Relaxed surfaces of MnSc2O4 (Fd-3m)

Miller indices refer to the conventional cell with roughly a = 8.8 Å. A slab's termination, or an adsorbate's site, needn't be the most stable one. Unless it was free, the lattice is the bulk crystal's, which may come from another functional.

A (331) slab (12 Mn, 48 O and 24 Sc atoms), relaxed in r2SCAN+U with the first 33 atoms held:
84
Lattice="6.2523 0 0 3.1261 13.6265 0 0 0 27.1623" pbc="T T F"
O 2.983 7.27 11.321
O 6.395 7.27 11.321
O 1.563 0.293 11.507
O 4.689 0.49 11.461
Mn 4.689 6.096 11.598
Sc 4.689 11.834 11.852
Mn 1.563 3.945 12.105
O 7.815 9.551 12.243
O 4.689 9.748 12.197
O 3.269 2.77 12.382
O 6.109 2.77 12.382
Sc 3.126 0.717 12.866
Sc 6.252 0.717 12.866
Sc 7.815 7.53 12.866
O 3.269 12.291 13.35
O 6.109 12.291 13.35
O 4.689 5.313 13.536
O 1.563 5.51 13.489
Mn 7.815 11.116 13.627
Sc 4.689 3.227 13.88
Mn 4.689 8.965 14.134
O 4.689 1.141 14.225
O 1.563 0.945 14.271
O 2.983 7.791 14.411
O 6.395 7.791 14.411
Sc 3.126 5.737 14.895
Sc 6.252 5.737 14.895
Sc 4.689 12.551 14.895
O 3.269 3.684 15.379
O 6.109 3.684 15.379
O 4.689 10.53 15.518
O 7.815 10.334 15.564
Mn 1.563 2.51 15.655
O 4.689 3.718 7.564
Sc 4.689 1.604 7.989
O 7.815 13.391 8.208
O 4.689 13.141 8.261
O 3.088 6.285 8.442
O 6.29 6.285 8.442
Mn 4.689 7.416 8.438
Sc 3.242 4.343 8.844
Sc 6.136 4.343 8.844
Sc 4.689 11.414 8.872
O 3.258 2.228 9.316
O 6.12 2.228 9.316
O 4.689 9.208 9.327
Mn 1.563 1.003 9.518
O 7.815 8.869 9.556
Sc 7.815 6.83 9.67
Mn 7.815 12.571 9.96
O 1.563 4.623 10.076
O 4.689 4.507 10.262
O 3.284 11.413 10.357
O 6.094 11.413 10.357
Sc 4.689 2.457 10.847
Sc 3.106 9.325 10.769
Sc 6.273 9.325 10.769
Sc 7.815 8.247 15.822
Mn 4.689 0.212 16.011
O 4.689 5.984 16.326
O 1.563 6.184 16.251
O 3.258 12.779 16.526
O 6.12 12.779 16.526
Sc 3.137 10.754 16.943
Sc 6.242 10.754 16.943
Sc 4.689 4.052 17.01
Mn 4.689 7.679 17.324
O 4.689 1.872 17.382
O 2.979 8.666 17.407
O 6.399 8.666 17.407
O 1.563 1.576 17.492
O 4.689 11.115 18.238
Sc 4.689 13.095 18.179
Mn 1.563 5.333 18.282
O 3.159 3.986 18.409
O 6.219 3.986 18.409
O 7.815 10.862 18.437
Sc 3.129 2.039 18.574
Sc 6.25 2.039 18.574
Sc 7.815 8.678 18.847
Mn 7.815 12.686 19.244
O 3.092 0.221 19.392
O 6.287 0.221 19.392
O 7.815 6.943 19.446

A (210) slab (12 Mn, 48 O and 24 Sc atoms), relaxed in r2SCAN+U with the first 34 atoms held:
84
Lattice="8.8421 0 0 -4.421 9.8857 0 0 0 26.8533" pbc="T T F"
O -0.101 5.886 11.314
Sc 0 0.989 11.449
O 2.109 1.124 11.404
Sc -2.211 5.931 11.449
O 6.733 0.853 11.495
O 4.522 5.977 11.585
Mn -1.105 9.391 11.944
O 0.101 2.921 12.302
Sc 2.211 2.966 12.438
Sc 4.421 7.909 12.438
O 2.312 8.044 12.393
O -2.312 7.773 12.483
O 4.32 3.011 12.574
Mn 1.105 6.426 12.932
O 4.32 9.841 13.291
Sc 6.632 0 13.427
Sc 4.421 4.943 13.427
O 6.53 5.078 13.381
O 2.312 4.807 13.472
O 4.522 0.045 13.562
Mn -1.105 3.46 13.921
O 4.522 6.875 14.28
Sc 4.421 1.977 14.415
O 2.312 2.113 14.37
Sc -2.211 6.92 14.415
O 6.53 1.842 14.46
O -0.101 6.965 14.551
Mn 1.105 0.494 14.909
O 4.32 3.909 15.268
Sc 2.211 3.954 15.404
O -2.109 8.762 15.449
Sc 0 8.897 15.404
O 2.109 9.033 15.359
O 0.101 3.999 15.539
O 6.54 3.157 7.523
O 0.384 7.908 7.67
Sc 2.4 7.758 7.826
O 4.141 6.804 8.184
Mn 7.36 1.678 8.376
Sc 6.682 4.779 8.466
O 2.261 9.644 8.511
Sc -0.096 9.755 8.519
O -2.104 9.885 8.538
O -0.203 4.977 8.672
Mn -3.378 8.254 8.981
O 4.298 1.73 9.364
Sc -0.073 6.872 9.407
Sc 2.285 1.804 9.51
O -2.131 6.731 9.525
O 0.145 2.005 9.604
O 1.99 7.04 9.639
Mn 3.361 5.577 9.917
O 0.063 8.856 10.321
O 2.196 3.807 10.418
Sc 0.075 3.975 10.415
O 6.686 4.054 10.391
Sc 2.159 8.911 10.543
O 4.292 8.935 10.626
Mn 5.451 2.451 10.905
Mn 3.342 7.458 15.896
O 4.472 0.921 16.27
Sc -0.056 5.856 16.394
O -2.146 6.108 16.382
O -0.06 1.03 16.529
Sc 6.622 1.04 16.513
O 2.141 5.848 16.477
Mn 5.524 4.407 16.896
O 6.724 2.875 17.269
O 2.18 3.147 17.331
O -0.133 7.848 17.253
Sc -2.185 8.015 17.301
Mn 2.999 1.365 17.617
Sc -0.13 3.01 17.577
O 4.629 7.809 17.768
O 0.197 4.951 18.195
O 2.456 9.77 18.217
Sc 2.172 4.934 18.299
Sc 0.066 0.183 18.366
O -2.283 9.654 18.398
O 4.31 4.943 18.53
Mn 1.434 8.161 18.454
O 0.203 1.895 19.132
Sc 4.306 6.639 19.289
O 2.424 6.699 19.455
